Relaxed crystal structures

NdSbO4 (P21/c), relaxed in HSE06:
{"group": "P2_1/c", "cell": {"a": 7.685, "b": 5.5, "c": 7.657, "beta": 100.42}, "sites": [["Nd", "4e", 0.1509, 0.2245, 0.3985], ["Sb", "4e", 0.3367, 0.7325, 0.1988], ["O", "4e", 0.1211, 0.5249, 0.1737], ["O", "4e", 0.1748, 0.5013, 0.6299], ["O", "4e", 0.3319, 0.6428, 0.9454], ["O", "4e", 0.4409, 0.0869, 0.7958]]}

ScNbO4 (P21/c), relaxed in HSE06:
{"group": "P2_1/c", "cell": {"a": 7.327, "b": 5.128, "c": 7.567, "beta": 100.18}, "sites": [["Sc", "4e", 0.1646, 0.2535, 0.3374], ["Nb", "4e", 0.3278, 0.7455, 0.1526], ["O", "4e", 0.0928, 0.5857, 0.1946], ["O", "4e", 0.1998, 0.0615, 0.0891], ["O", "4e", 0.3145, 0.5947, 0.9289], ["O", "4e", 0.4307, 0.0808, 0.8]]}

LaNbO4 (P21/c), relaxed in HSE06:
{"group": "P2_1/c", "cell": {"a": 7.617, "b": 5.509, "c": 7.962, "beta": 100.74}, "sites": [["La", "4e", 0.1504, 0.2323, 0.3968], ["Nb", "4e", 0.3347, 0.7297, 0.175], ["O", "4e", 0.1182, 0.5127, 0.1663], ["O", "4e", 0.166, -0.0129, 0.1355], ["O", "4e", 0.3316, 0.657, 0.9476], ["O", "4e", 0.4492, 0.0783, 0.7917]]}

ScTaO4 (P21/c), relaxed in HSE06:
{"group": "P2_1/c", "cell": {"a": 7.374, "b": 5.146, "c": 7.49, "beta": 100.18}, "sites": [["Sc", "4e", 0.1634, 0.2498, 0.3394], ["Ta", "4e", 0.3274, 0.7462, 0.1613], ["O", "4e", 0.0924, 0.5818, 0.1936], ["O", "4e", 0.1993, 0.0621, 0.0899], ["O", "4e", 0.3146, 0.599, 0.9278], ["O", "4e", 0.4302, 0.0809, 0.8005]]}

ScSbO4 (P21/c), relaxed in HSE06:
{"group": "P2_1/c", "cell": {"a": 7.425, "b": 5.156, "c": 7.333, "beta": 99.94}, "sites": [["Sc", "4e", 0.1555, 0.2445, 0.3542], ["Sb", "4e", 0.3316, 0.7477, 0.1836], ["O", "4e", 0.0974, 0.5696, 0.1913], ["O", "4e", 0.1957, 0.0587, 0.1001], ["O", "4e", 0.3191, 0.5971, 0.9342], ["O", "4e", 0.4293, 0.0813, 0.8074]]}
